Relaxed point defects in Hg2CdSeS2 (Cmc21)

Each is one defect in a periodic cell, named by the atoms that it adds and removes. Nearby atoms may have rearranged, and its site needn't be the most stable one. Unless it was free, the lattice is the bulk crystal's, which may come from another functional.

One S vacancy (Cd8Hg16S15Se8, charge +2), relaxed in r2SCAN:
47
Lattice="0 7.3438 -6.9256 0 7.3438 6.9256 12.7136 0 0" pbc="T T T"
S 4.272 4.887 -4.36
S 8.484 4.917 -4.373
Se 12.631 4.948 -4.381
Se 6.309 8.505 -4.439
S 10.554 8.509 -4.402
Cd 6.382 6.018 -3.489
Hg 8.482 9.752 -3.514
Cd 12.184 10.031 -3.356
Hg 2.155 5.53 -3.269
Hg 10.441 6.176 -3.335
Hg 4.705 10.115 -3.232
S 4.27 2.505 -0.957
Se 12.636 2.451 -0.959
S 8.492 2.48 -0.873
Se 6.394 6.114 -0.874
S 8.484 9.797 -0.942
S 2.153 13.433 -0.884
S 10.594 13.428 -0.907
Se 6.411 13.466 -0.934
S 2.136 6.104 -0.846
S 10.588 6.127 -0.833
S 4.261 9.829 -0.813
Se 12.697 9.778 -0.844
Hg 2.172 1.222 -0.668
Cd 6.365 1.301 -0.175
Hg 10.469 1.106 -0.057
Cd 12.708 4.949 -0.106
Hg 2.193 8.535 -0.051
Cd 6.403 8.631 -0.082
Cd 0.009 12.33 -0.102
Hg 4.235 4.881 0.008
Hg 10.457 8.52 0.04
Hg 8.555 12.161 0.001
Hg 4.274 12.29 0.011
Hg 8.555 4.849 0.073
Se 12.704 4.973 2.533
S 2.128 8.568 2.53
S 8.478 4.846 2.612
S 4.229 4.927 2.568
Se 6.451 8.582 2.55
S 10.55 8.576 2.579
Cd 6.385 6.083 3.341
Cd 12.683 9.728 3.273
Hg 4.264 9.763 3.343
Hg 2.172 6.169 3.467
Hg 10.467 6.207 3.459
Hg 8.571 9.913 3.511

One S vacancy (Cd8Hg16S15Se8, charge -2), loosely relaxed in r2SCAN:
47
Lattice="0 7.3438 -6.9256 0 7.3438 6.9256 12.7136 0 0" pbc="T T T"
Hg 1.514 8.435 -5.853
S 8.577 4.836 -4.375
Se 0.34 5.076 -4.433
S 10.576 8.539 -4.432
Se 6.433 8.557 -4.424
S 4.302 4.867 -4.31
Cd 0.09 9.658 -3.819
Cd 6.461 6.038 -3.596
Hg 10.76 6.048 -3.636
Hg 8.555 9.837 -3.509
Hg 3.907 9.38 -3.438
Hg 2.851 6.889 -3.322
Se 12.699 2.485 -1.095
Se 0.128 9.787 -1.108
S 8.425 2.473 -0.968
S 10.552 6.148 -1.001
Se 6.229 6.113 -0.907
S 8.479 9.811 -0.913
Se 6.304 13.443 -0.935
S 10.604 13.477 -0.92
S 2.117 6.112 -0.842
S 4.25 9.888 -0.788
S 2.106 13.693 -0.821
S 4.035 2.296 -0.739
Cd 6.293 1.315 -0.162
Cd 12.656 4.947 -0.194
Hg 10.637 8.585 -0.179
Cd 0.067 12.311 -0.163
Hg 10.575 1.306 -0.119
Hg 8.472 4.913 -0.098
Cd 6.345 8.652 -0.065
Hg 8.504 12.26 -0.041
Hg 4.05 4.678 0.078
Hg 2.286 8.487 0.082
Hg 3.997 12.275 0.052
S 10.619 8.568 2.434
Se 0.067 4.912 2.49
S 8.511 4.915 2.517
S 2.105 8.547 2.614
Se 6.237 8.494 2.6
S 4.17 4.609 2.68
Cd 12.683 9.891 3.208
Cd 6.289 5.908 3.33
Hg 10.615 6.157 3.424
Hg 8.493 9.706 3.356
Hg 2.306 6.138 3.573
Hg 4.07 9.895 3.685

One S vacancy (Cd8Hg16S15Se8, charge -1, atomic moments summing to 0.7 μB), relaxed in r2SCAN:
47
Lattice="0 7.3438 -6.9256 0 7.3438 6.9256 12.7136 0 0" pbc="T T T"
S 8.519 4.846 -4.378
Se 6.343 8.548 -4.418
S 10.564 8.513 -4.413
Se 0.255 5.049 -4.326
S 4.164 4.992 -4.3
Hg 2.36 7.042 -3.692
Cd 6.381 6.016 -3.595
Cd 12.488 9.86 -3.555
Hg 10.644 6.03 -3.544
Hg 3.89 9.474 -3.545
Hg 8.495 9.797 -3.472
S 2.176 6.168 -1.108
Se 6.323 13.431 -0.952
Se 0.081 2.42 -0.882
S 8.443 2.428 -0.939
Se 6.369 6.105 -0.912
S 10.601 6.118 -0.93
Se 0.082 9.766 -0.948
S 4.227 9.805 -0.919
S 8.491 9.778 -0.889
S 10.629 13.445 -0.91
S 4.05 2.359 -0.787
S 2.142 13.548 -0.823
Cd 6.27 1.299 -0.168
Cd 0.076 4.995 -0.242
Hg 10.553 1.223 -0.117
Hg 4.173 4.8 -0.072
Cd 6.334 8.642 -0.085
Hg 8.518 12.231 -0.051
Cd 0.062 12.297 -0.065
Hg 8.566 4.823 -0.014
Hg 10.59 8.532 -0.021
Hg 2.305 8.403 0.075
Hg 4.124 12.164 0.065
Hg 1.905 1.126 0.783
Se 0.105 4.937 2.455
S 4.17 4.678 2.556
S 8.505 4.892 2.569
S 2.146 8.542 2.599
Se 6.244 8.534 2.582
S 10.665 8.594 2.569
Cd 6.275 5.939 3.309
Hg 10.617 6.141 3.424
Hg 8.489 9.731 3.374
Cd 0.076 9.829 3.366
Hg 2.326 6.144 3.592
Hg 4.102 9.974 3.6

One Se vacancy (Cd8Hg16S16Se7, charge +2), relaxed in r2SCAN:
47
Lattice="0 7.3438 -6.9256 0 7.3438 6.9256 12.7136 0 0" pbc="T T T"
Se 0 4.878 -4.355
S 2.166 8.527 -4.365
Se 6.363 8.547 -4.376
S 10.554 8.537 -4.374
S 4.241 4.881 -4.308
S 8.486 4.881 -4.31
Cd 0.006 9.724 -4.205
Cd 6.365 6.044 -3.535
Hg 2.19 6.127 -3.466
Hg 10.527 6.148 -3.47
Hg 4.218 9.837 -3.516
Hg 8.5 9.845 -3.511
Se 12.712 2.426 -0.911
S 4.267 2.456 -0.893
S 8.449 2.459 -0.899
S 2.108 6.095 -0.9
S 10.597 6.085 -0.903
Se 6.347 6.163 -0.897
S 8.519 9.849 -0.925
S 4.206 9.856 -0.927
Se 6.361 13.442 -0.946
S 2.191 13.461 -0.896
S 10.529 13.454 -0.894
Cd 6.361 8.718 -0.165
Hg 10.46 1.198 -0.051
Cd 6.361 1.257 -0.096
Hg 2.246 1.206 -0.04
Hg 4.213 4.834 -0.014
Hg 8.477 4.837 -0.018
Cd 12.712 4.955 -0.047
Hg 4.248 12.231 0.097
Hg 8.467 12.223 0.096
Cd 0.007 12.896 0.076
Hg 10.047 8.238 0.176
Hg 2.681 8.25 0.175
S 8.483 4.886 2.549
Se 6.36 8.563 2.494
S 4.244 4.883 2.552
Se 0 4.957 2.612
S 2.156 8.551 2.597
S 10.574 8.562 2.594
Cd 6.364 6.051 3.33
Cd 0.012 9.685 3.34
Hg 2.25 6.132 3.474
Hg 10.469 6.148 3.477
Hg 4.243 9.824 3.486
Hg 8.477 9.824 3.481

One Se vacancy (Cd8Hg16S16Se7, charge -2), relaxed in r2SCAN:
47
Lattice="0 7.3438 -6.9256 0 7.3438 6.9256 12.7136 0 0" pbc="T T T"
S 10.426 8.437 -4.469
S 8.442 4.823 -4.364
Se 6.298 8.533 -4.377
S 4.194 4.876 -4.333
Se 12.669 4.867 -4.264
S 2.102 8.517 -4.259
Cd 12.583 9.571 -3.674
Cd 6.339 6.001 -3.533
Hg 8.451 9.809 -3.371
Hg 10.453 6.068 -3.331
Hg 4.173 9.839 -3.324
Hg 2.153 6.076 -3.248
Hg 11.477 8.978 -1.177
S 8.489 2.432 -0.935
Se 6.373 6.057 -0.875
S 8.601 9.653 -0.85
S 10.696 13.241 -0.92
Se 6.428 13.464 -0.917
Se 12.67 2.38 -0.814
S 4.222 2.502 -0.837
S 10.613 6.205 -0.808
S 2.041 6.336 -0.753
S 4.223 9.704 -0.815
S 2.223 13.488 -0.848
Hg 10.441 0.976 -0.101
Cd 6.358 1.315 -0.109
Cd 0.009 4.963 -0.104
Cd 6.406 8.618 -0.111
Hg 8.651 4.854 0.001
Hg 4.031 4.997 -0.037
Hg 8.536 12.026 -0.031
Hg 4.287 12.1 -0.02
Cd 0.15 12.26 0.002
Hg 2.196 1.205 0.09
Hg 1.456 9.803 0.1
S 10.644 8.524 2.397
Se 0.041 4.784 2.609
S 4.242 4.853 2.577
S 8.504 4.854 2.592
S 2.083 8.519 2.551
Se 6.313 8.584 2.568
Cd 6.37 6.044 3.326
Hg 10.602 6.221 3.386
Cd 12.674 9.618 3.447
Hg 8.644 9.684 3.372
Hg 2.213 6.184 3.485
Hg 4.048 9.791 3.502

One Se vacancy (Cd8Hg16S16Se7, charge -1, atomic moments summing to 0.6 μB), relaxed in r2SCAN:
47
Lattice="0 7.3438 -6.9256 0 7.3438 6.9256 12.7136 0 0" pbc="T T T"
S 8.454 4.82 -4.362
Se 6.293 8.563 -4.38
Se 0.019 4.789 -4.327
S 4.216 4.891 -4.34
S 10.456 8.448 -4.344
S 2.096 8.501 -4.26
Cd 12.601 9.59 -3.719
Cd 6.363 6.03 -3.55
Hg 10.506 5.995 -3.39
Hg 8.413 9.867 -3.388
Hg 2.18 6.058 -3.264
Hg 4.151 9.848 -3.344
S 4.189 2.485 -0.859
S 8.521 2.47 -0.889
Se 6.357 6.094 -0.89
S 10.67 6.228 -0.86
Hg 11.379 8.97 -0.869
S 8.611 9.671 -0.861
S 10.691 13.289 -0.882
S 2.181 13.413 -0.89
Se 6.435 13.486 -0.917
Se 12.684 2.388 -0.804
S 2.047 6.347 -0.763
S 4.145 9.742 -0.811
Cd 6.359 1.355 -0.118
Cd 0.028 4.961 -0.067
Cd 6.369 8.643 -0.108
Hg 1.449 9.34 -0.106
Hg 10.469 1.028 -0.002
Hg 8.637 4.945 -0.014
Hg 4.045 4.964 -0.046
Hg 8.542 12.052 -0.024
Cd 0.134 12.231 -0.02
Hg 4.304 12.152 -0.018
Hg 2.187 1.139 0.069
S 10.627 8.532 2.383
S 2.077 8.552 2.51
Se 0.005 4.81 2.646
S 4.244 4.864 2.565
S 8.512 4.893 2.579
Se 6.337 8.604 2.564
Cd 6.366 6.063 3.325
Hg 2.21 6.192 3.415
Hg 8.658 9.696 3.44
Hg 10.564 6.265 3.45
Cd 12.662 9.573 3.466
Hg 4.082 9.799 3.464

One Hg vacancy (Cd8Hg15S16Se8, charge -2), relaxed in r2SCAN:
47
Lattice="0 7.3438 -6.9256 0 7.3438 6.9256 12.7136 0 0" pbc="T T T"
S 2.112 8.565 -4.568
Se 0.041 4.879 -4.385
S 4.209 4.885 -4.369
Se 6.317 8.599 -4.377
S 10.593 8.574 -4.38
S 8.486 4.888 -4.35
Cd 6.335 6.057 -3.603
Cd 0.076 9.681 -3.608
Hg 10.594 6.157 -3.512
Hg 2.196 6.331 -3.471
Hg 3.989 9.796 -3.484
Hg 8.519 9.797 -3.489
S 8.495 2.431 -0.879
S 2.128 6.107 -0.891
Se 6.313 6.113 -0.927
S 10.592 6.116 -0.908
Se 0.022 9.782 -0.928
S 4.239 9.805 -0.895
S 8.505 9.805 -0.892
Se 6.317 13.441 -0.9
S 10.597 13.492 -0.867
Se 0.27 2.325 -0.841
S 4.106 2.317 -0.82
S 2.092 13.659 -0.829
Cd 12.704 4.841 -0.19
Cd 6.302 1.323 -0.135
Hg 10.725 1.334 -0.091
Cd 6.369 8.645 -0.116
Cd 0.072 12.339 -0.142
Hg 4.135 4.673 -0.041
Hg 8.5 4.867 -0.036
Hg 10.571 8.531 0.016
Hg 3.977 12.242 -0.046
Hg 8.524 12.25 -0.017
Hg 2.206 8.497 0.051
Se 0.02 4.892 2.503
Se 6.323 8.582 2.543
S 4.229 4.894 2.559
S 8.489 4.893 2.561
S 2.133 8.551 2.589
S 10.6 8.557 2.592
Cd 6.351 6.047 3.364
Hg 10.588 6.114 3.487
Cd 0.013 9.721 3.474
Hg 8.509 9.803 3.464
Hg 2.194 6.129 3.607
Hg 4.139 9.885 3.623

One Hg vacancy (Cd8Hg15S16Se8, charge -1, atomic moments summing to 0.7 μB), relaxed in r2SCAN:
47
Lattice="0 7.3438 -6.9256 0 7.3438 6.9256 12.7136 0 0" pbc="T T T"
S 2.108 8.558 -4.576
Se 0.041 4.878 -4.368
S 4.205 4.887 -4.366
S 8.485 4.886 -4.35
Se 6.315 8.601 -4.373
S 10.596 8.576 -4.388
Cd 6.338 6.056 -3.6
Cd 0.073 9.67 -3.603
Hg 10.581 6.166 -3.521
Hg 2.192 6.33 -3.468
Hg 3.988 9.788 -3.494
Hg 8.521 9.796 -3.497
S 8.498 2.436 -0.882
S 2.132 6.101 -0.891
Se 6.316 6.114 -0.924
S 10.601 6.114 -0.913
Se 0.024 9.778 -0.921
S 4.232 9.809 -0.9
S 8.506 9.803 -0.897
Se 6.32 13.445 -0.895
S 10.588 13.493 -0.871
Se 0.278 2.324 -0.832
S 4.107 2.33 -0.821
S 2.084 13.615 -0.844
Cd 12.707 4.854 -0.168
Cd 6.303 1.333 -0.132
Hg 10.718 1.333 -0.109
Cd 6.369 8.653 -0.114
Cd 0.041 12.337 -0.122
Hg 4.148 4.689 -0.028
Hg 8.506 4.873 -0.039
Hg 2.205 8.497 0.041
Hg 10.564 8.525 0.01
Hg 4.007 12.246 -0.037
Hg 8.522 12.239 -0.015
Se 0.021 4.894 2.522
Se 6.324 8.582 2.545
S 4.226 4.89 2.568
S 8.487 4.892 2.558
S 2.14 8.556 2.581
S 10.604 8.556 2.587
Cd 6.354 6.044 3.367
Hg 10.571 6.118 3.481
Cd 0.014 9.71 3.48
Hg 8.513 9.801 3.457
Hg 2.191 6.151 3.587
Hg 4.152 9.885 3.624

One Cd vacancy (Cd7Hg16S16Se8, charge -2), relaxed in r2SCAN:
47
Lattice="0 7.3438 -6.9256 0 7.3438 6.9256 12.7136 0 0" pbc="T T T"
S 4.213 4.89 -4.359
S 8.503 4.888 -4.366
Se 12.711 4.899 -4.375
Se 6.351 8.597 -4.363
S 1.961 8.655 -4.279
S 10.756 8.657 -4.285
Cd 6.36 6.048 -3.6
Hg 2.169 6.292 -3.501
Hg 10.536 6.296 -3.498
Hg 4.058 9.765 -3.496
Hg 8.648 9.751 -3.504
Se 0.006 9.81 -1.233
S 4.206 2.445 -0.878
Se 12.705 2.431 -0.904
S 8.502 2.451 -0.882
S 2.113 6.143 -0.888
Se 6.351 6.094 -0.927
S 10.599 6.14 -0.887
S 4.215 9.774 -0.886
S 8.498 9.769 -0.893
S 2.101 13.487 -0.916
Se 6.354 13.455 -0.896
S 10.611 13.478 -0.925
Cd 6.357 1.312 -0.103
Cd 6.357 8.638 -0.127
Cd 0 12.199 -0.118
Hg 4.134 4.869 0.035
Hg 8.567 4.88 0.034
Cd 0.002 4.966 -0.019
Hg 1.985 8.626 -0.025
Hg 10.736 8.628 -0.034
Hg 4.122 12.19 -0.036
Hg 8.584 12.183 -0.044
Hg 10.543 1.141 0.15
Hg 2.145 1.161 0.156
Se 6.355 8.569 2.547
Se 12.71 4.599 2.599
S 4.217 4.893 2.604
S 8.495 4.888 2.602
S 2.122 8.543 2.564
S 10.595 8.549 2.559
Cd 6.359 6.029 3.364
Hg 1.98 6.084 3.381
Hg 10.724 6.089 3.364
Cd 0.004 9.727 3.387
Hg 4.157 9.826 3.477
Hg 8.552 9.823 3.472

One Cd vacancy (Cd7Hg16S16Se8, charge -1, atomic moments summing to 0.7 μB), relaxed in r2SCAN:
47
Lattice="0 7.3438 -6.9256 0 7.3438 6.9256 12.7136 0 0" pbc="T T T"
S 4.207 4.89 -4.362
S 8.509 4.889 -4.367
Se 12.71 4.907 -4.369
Se 6.354 8.596 -4.358
S 1.955 8.647 -4.282
S 10.766 8.652 -4.284
Cd 6.359 6.039 -3.599
Hg 2.172 6.276 -3.489
Hg 10.53 6.285 -3.485
Hg 8.651 9.745 -3.515
Hg 4.055 9.756 -3.509
Se 0.002 9.811 -1.234
S 4.203 2.446 -0.879
Se 12.706 2.417 -0.903
S 8.508 2.451 -0.885
S 2.109 6.142 -0.883
Se 6.353 6.094 -0.924
S 10.605 6.139 -0.881
S 4.214 9.772 -0.894
S 8.497 9.768 -0.898
S 2.101 13.482 -0.913
Se 6.356 13.457 -0.886
S 10.612 13.48 -0.918
Cd 6.358 1.32 -0.1
Cd 6.355 8.641 -0.124
Hg 8.58 12.179 -0.052
Cd 12.712 12.202 -0.112
Cd 0.002 4.948 -0.03
Hg 4.142 4.87 0.03
Hg 8.56 4.879 0.027
Hg 1.991 8.63 -0.042
Hg 10.722 8.633 -0.048
Hg 4.128 12.182 -0.043
Hg 10.537 1.145 0.155
Hg 2.151 1.156 0.154
Se -0.001 4.66 2.604
S 4.222 4.888 2.603
S 8.491 4.883 2.6
S 2.117 8.547 2.555
S 10.599 8.549 2.552
Se 6.355 8.571 2.55
Cd 6.359 6.03 3.376
Hg 2.028 6.101 3.391
Hg 10.677 6.102 3.381
Cd 0.002 9.724 3.388
Hg 4.16 9.825 3.477
Hg 8.549 9.824 3.47

One interstitial S atom (Cd8Hg16S17Se8, charge -2), loosely relaxed in r2SCAN:
49
Lattice="0 7.3438 -6.9256 0 7.3438 6.9256 12.7136 0 0" pbc="T T T"
Se 12.635 4.9 -4.503
S 8.358 4.746 -4.365
S 4.209 4.99 -4.287
S 2.021 8.599 -4.319
Se 6.341 8.621 -4.344
S 10.446 8.084 -3.951
Cd 12.457 9.743 -3.759
Hg 4.122 9.878 -3.553
Hg 2.007 6.145 -3.472
Cd 6.375 6.107 -3.522
Hg 8.691 9.802 -3.514
Hg 10.379 5.742 -3.184
Se 0.304 2.385 -1.322
S 8.362 2.377 -1.006
S 4.251 9.771 -0.96
Se 12.71 9.857 -1.041
S 2.065 6.048 -0.903
Se 6.515 6.089 -0.875
S 8.44 9.914 -0.877
S 10.612 13.579 -0.936
S 4.253 2.536 -0.831
S 2.272 13.488 -0.781
Se 6.333 13.456 -0.842
S 10.638 6.136 -0.708
Hg 2.131 8.483 -0.224
Hg 10.498 8.594 -0.177
Cd 0.05 12.383 -0.235
Cd 6.315 1.299 -0.072
Cd 6.379 8.622 -0.15
Hg 10.671 1.16 0.029
Cd 12.701 4.727 0.018
Hg 4.256 5.014 -0.032
Hg 8.611 12.318 0.03
Hg 2.161 1.246 0.064
Hg 4.237 12.08 0.097
Hg 8.705 4.631 0.161
S 10.927 3.274 1.214
S 2.356 8.662 2.348
S 10.611 8.592 2.446
Se 6.261 8.55 2.5
S 4.204 4.94 2.556
S 8.404 4.945 2.754
Se 0.273 5.136 2.769
Cd 0.146 9.677 3.022
Hg 10.613 6.162 3.302
Cd 6.278 6.077 3.436
Hg 8.5 9.653 3.417
Hg 2.317 6.466 3.612
Hg 4.225 9.953 3.572

One interstitial S atom (Cd8Hg16S17Se8, charge -1, atomic moments summing to 0.7 μB), relaxed in r2SCAN:
49
Lattice="0 7.3438 -6.9256 0 7.3438 6.9256 12.7136 0 0" pbc="T T T"
Se 12.674 4.896 -4.494
S 8.351 4.757 -4.378
S 2.058 8.595 -4.354
Se 6.326 8.609 -4.367
S 4.205 4.982 -4.315
S 10.436 8.165 -4.064
Cd 12.573 9.753 -3.687
Cd 6.356 6.1 -3.532
Hg 2.053 6.17 -3.475
Hg 8.578 9.808 -3.469
Hg 4.132 9.88 -3.523
Hg 10.41 5.753 -3.316
Se 0.198 2.336 -1.247
S 8.455 2.384 -0.951
Se 12.708 9.825 -1.011
S 4.27 2.521 -0.851
S 2.072 6.043 -0.909
Se 6.488 6.085 -0.887
S 4.248 9.762 -0.946
S 8.462 9.872 -0.873
Se 6.33 13.457 -0.862
S 10.6 13.558 -0.914
S 10.636 6.097 -0.82
S 2.239 13.472 -0.822
Hg 2.147 8.472 -0.178
Cd 0.032 12.358 -0.228
Cd 6.353 1.299 -0.093
Cd 6.377 8.615 -0.137
Hg 10.515 8.552 -0.135
Hg 2.202 1.23 0.016
Cd 0.001 4.753 -0.019
Hg 4.246 4.988 -0.02
Hg 8.58 12.294 0.003
Hg 10.663 1.173 0.061
Hg 4.225 12.091 0.067
Hg 8.67 4.697 0.151
S 10.985 3.301 1.383
S 2.312 8.677 2.385
Se 6.286 8.569 2.516
S 10.6 8.587 2.459
S 4.201 4.932 2.557
S 8.392 4.948 2.723
Se 0.231 5.18 2.72
Cd 0.108 9.68 3.082
Cd 6.274 6.089 3.42
Hg 10.564 6.177 3.362
Hg 8.512 9.679 3.444
Hg 4.233 9.954 3.545
Hg 2.342 6.457 3.585

One interstitial Se atom (Cd8Hg16S16Se9, charge -2), loosely relaxed in r2SCAN:
49
Lattice="0 7.3438 -6.9256 0 7.3438 6.9256 12.7136 0 0" pbc="T T T"
Se 0.741 7.654 -5.505
Se 6.216 8.562 -4.446
Se 12.575 4.626 -4.298
S 4.148 4.944 -4.344
S 8.403 4.867 -4.342
S 10.415 8.566 -4.248
Cd 6.299 6.067 -3.573
Hg 10.543 6.104 -3.529
Hg 2.073 6.236 -3.537
Cd 0.011 9.622 -3.544
Hg 8.35 9.772 -3.461
Hg 4.384 10.136 -3.22
S 2.349 8.786 -2.918
Se 12.643 2.478 -1.214
S 4.299 2.457 -1.108
S 2.018 6.011 -0.865
Se 6.338 6.145 -0.924
S 10.495 6.182 -0.926
S 8.465 9.815 -0.9
Se 6.399 13.518 -0.899
S 10.506 13.525 -0.866
S 8.554 2.477 -0.824
Se 12.505 10.07 -0.842
S 4.522 9.993 -0.613
Cd 12.576 4.896 -0.258
Hg 2.153 8.692 -0.334
Cd 6.407 1.349 -0.161
Hg 4.095 4.853 -0.184
Hg 2.383 1.355 -0.116
Hg 8.5 4.878 0.005
Cd 6.473 8.614 0.041
Hg 10.568 8.582 -0.032
Hg 8.531 12.18 0.014
Hg 4.103 12.409 -0.011
Cd 0.051 12.623 0.018
Hg 10.766 1.241 0.122
S 2.061 8.429 2.276
Se 12.64 4.769 2.408
S 4.389 4.926 2.401
S 10.384 8.345 2.531
S 8.44 4.846 2.574
Se 6.36 8.632 2.666
Cd 12.578 9.426 3.116
Hg 3.984 9.804 3.14
Hg 2.182 5.964 3.196
Cd 6.405 6.112 3.387
Hg 10.56 5.96 3.549
Hg 8.608 9.857 3.568
S 2.185 6.085 5.689

One interstitial Hg atom (Cd8Hg17S16Se8, charge +2), loosely relaxed in r2SCAN:
49
Lattice="0 7.3438 -6.9256 0 7.3438 6.9256 12.7136 0 0" pbc="T T T"
S 4.181 4.897 -4.383
S 2.164 8.589 -4.362
Se 6.363 8.66 -4.444
S 8.389 4.799 -4.346
Se 0.058 4.926 -4.268
S 10.649 8.567 -4.208
Cd 6.287 6.136 -3.758
Hg 10.463 6.061 -3.829
Cd 0.089 9.755 -3.505
Hg 2.235 6.246 -3.412
Hg 8.512 9.672 -3.39
Hg 4.165 9.838 -3.412
Se 6.105 6.237 -1.051
S 8.592 2.157 -1.031
Hg 7.565 4.278 -0.974
S 10.67 6.168 -0.969
S 4.32 2.441 -0.868
Se 0.141 2.506 -0.898
S 2.165 6.191 -0.873
S 4.328 9.736 -0.888
Se 0.206 9.864 -0.877
Se 6.293 13.336 -0.914
S 2.146 13.477 -0.888
S 8.632 9.786 -0.838
S 10.632 13.55 -0.608
Cd 6.394 1.135 -0.152
Cd 0.091 5.027 -0.101
Hg 10.792 8.623 -0.083
Cd 6.503 8.73 -0.057
Hg 2.281 1.146 0.019
Hg 4.086 12.098 0
Hg 8.497 12.215 -0.049
Cd 0.074 12.338 0.017
Hg 4.006 4.762 0.088
Hg 2.315 8.538 0.124
Hg 10.839 1.326 0.211
Hg 9.518 5.468 0.962
S 10.713 8.498 2.528
Se 6.278 8.577 2.548
Se 0.012 4.914 2.565
S 4.245 4.874 2.592
S 2.157 8.555 2.641
S 8.578 4.923 3.032
Hg 8.58 9.611 3.203
Cd 6.318 6.087 3.363
Cd 0.04 9.742 3.381
Hg 2.214 6.144 3.486
Hg 4.117 9.919 3.531
Hg 10.87 6.312 3.865

One interstitial Cd atom (Cd9Hg16S16Se8, charge +2), relaxed in r2SCAN:
49
Lattice="0 7.3438 -6.9256 0 7.3438 6.9256 12.7136 0 0" pbc="T T T"
Se 0.004 4.91 -4.396
S 4.213 4.857 -4.394
S 2.127 8.542 -4.382
Se 6.279 8.566 -4.445
S 10.537 8.577 -4.359
S 8.43 4.893 -4.324
Cd 6.297 6.062 -3.604
Hg 10.529 6.013 -3.458
Hg 2.204 6.146 -3.516
Cd 0.041 9.631 -3.502
Hg 4.132 9.773 -3.393
Hg 8.317 9.678 -3.288
Se 6.138 6.201 -0.952
Se 6.34 13.489 -0.974
S 4.25 2.392 -0.934
Se 12.689 2.457 -0.891
S 10.562 6.107 -0.89
S 2.192 6.172 -0.947
Se 0.016 9.732 -0.889
S 4.24 9.847 -0.868
S 10.53 13.275 -0.906
S 2.075 13.478 -0.918
S 8.616 2.519 -0.792
S 8.495 9.768 -0.806
Cd 6.441 1.332 -0.164
Cd 0.108 5.067 -0.216
Hg 8.277 5.085 -0.178
Hg 10.649 0.885 -0.093
Cd 0.011 12.244 -0.122
Hg 2.192 1.194 -0.003
Hg 4.065 4.718 -0.009
Hg 2.234 8.548 -0.004
Hg 10.573 8.506 0.032
Cd 6.335 8.688 -0.031
Hg 4.158 12.268 -0.022
Hg 8.359 12.167 0.057
Cd 10.466 3.568 1.304
S 4.2 4.82 2.545
S 8.497 4.817 2.546
Se 12.57 4.826 2.466
S 2.066 8.565 2.556
Se 6.358 8.555 2.604
S 10.54 8.609 2.588
Cd 6.32 6.008 3.301
Cd 12.674 9.739 3.372
Hg 4.143 9.821 3.424
Hg 2.45 6.3 3.527
Hg 10.483 6.289 3.51
Hg 8.485 9.85 3.542

S in place of one Hg atom (Cd8Hg15S17Se8, charge +2), loosely relaxed in r2SCAN:
48
Lattice="0 7.3438 -6.9256 0 7.3438 6.9256 12.7136 0 0" pbc="T T T"
S 1.927 8.704 -4.986
S 4.293 4.874 -4.391
S 8.483 4.904 -4.357
Se 12.638 4.854 -4.364
Se 6.376 8.531 -4.436
S 10.534 8.502 -4.344
Cd 12.55 9.831 -3.688
Cd 6.377 6.038 -3.503
Hg 8.514 9.8 -3.407
Hg 2.177 5.585 -3.343
Hg 10.465 6.133 -3.344
Hg 4.674 10.11 -3.32
Se 0.006 9.719 -1.049
S 4.207 2.536 -0.907
S 8.498 2.487 -0.909
Se 6.405 6.15 -0.878
S 2.189 6.153 -0.907
S 4.263 9.847 -0.869
S 8.531 9.77 -0.862
S 10.59 13.386 -0.906
Se 6.364 13.484 -0.905
Se 0.004 2.374 -0.813
S 10.63 6.064 -0.83
S 2.046 13.449 -0.845
Cd 6.324 1.345 -0.178
Hg 2.174 8.598 -0.053
Cd 6.385 8.669 -0.067
Cd 12.694 12.194 -0.109
S 1.893 1.352 -0.014
Hg 4.257 4.883 0.014
Cd 0.095 5.071 -0.032
Hg 10.572 8.493 0.021
Hg 8.495 12.166 0.007
Hg 4.162 12.3 -0.034
Hg 10.185 0.935 0.093
Hg 8.535 4.864 0.075
S 2.214 8.55 2.519
S 8.455 4.855 2.615
S 4.201 4.971 2.578
Se 12.708 4.997 2.579
Se 6.425 8.598 2.571
S 10.645 8.567 2.593
Cd 0.099 9.651 3.334
Cd 6.365 6.096 3.369
Hg 8.605 9.859 3.437
Hg 10.444 6.185 3.452
Hg 4.262 9.801 3.484
Hg 2.164 6.215 3.573

S in place of one Hg atom (Cd8Hg15S17Se8, charge +1, atomic moments summing to 0.7 μB), relaxed in r2SCAN:
48
Lattice="0 7.3438 -6.9256 0 7.3438 6.9256 12.7136 0 0" pbc="T T T"
S 1.814 8.726 -4.815
Se 6.341 8.534 -4.452
Se 12.643 4.842 -4.37
S 4.296 4.885 -4.432
S 8.501 4.904 -4.356
S 10.504 8.528 -4.324
Cd 12.517 9.868 -3.627
Cd 6.38 6.039 -3.535
Hg 2.182 5.643 -3.383
Hg 10.495 6.157 -3.36
Hg 8.455 9.801 -3.42
Hg 4.567 10.111 -3.383
Se 0.003 9.715 -0.996
S 4.283 2.414 -0.946
S 8.548 2.475 -0.904
S 2.227 6.142 -0.92
Se 6.413 6.117 -0.91
S 4.261 9.765 -0.92
S 8.521 9.774 -0.874
S 2.142 13.428 -0.858
S 10.634 13.365 -0.884
Se 6.397 13.45 -0.927
S 10.615 6.11 -0.836
Se 12.544 2.5 -0.728
Cd 6.392 1.319 -0.204
Hg 4.281 4.729 -0.082
Cd 6.391 8.626 -0.113
Cd 0.089 12.217 -0.131
Hg 4.177 12.221 -0.098
Cd 0.095 5.147 -0.038
Hg 2.17 8.569 0.006
Hg 8.518 12.167 0.009
Hg 10.268 0.93 0.096
S 1.682 1.505 0.13
Hg 8.545 4.858 0.06
Hg 10.56 8.525 0.055
S 4.213 4.977 2.495
Se 6.429 8.579 2.521
S 8.469 4.862 2.606
Se 12.702 5.024 2.573
S 2.21 8.561 2.559
S 10.641 8.583 2.623
Cd 6.361 6.082 3.349
Cd 0.1 9.655 3.395
Hg 8.565 9.855 3.448
Hg 10.462 6.188 3.478
Hg 4.303 9.842 3.488
Hg 2.192 6.182 3.593
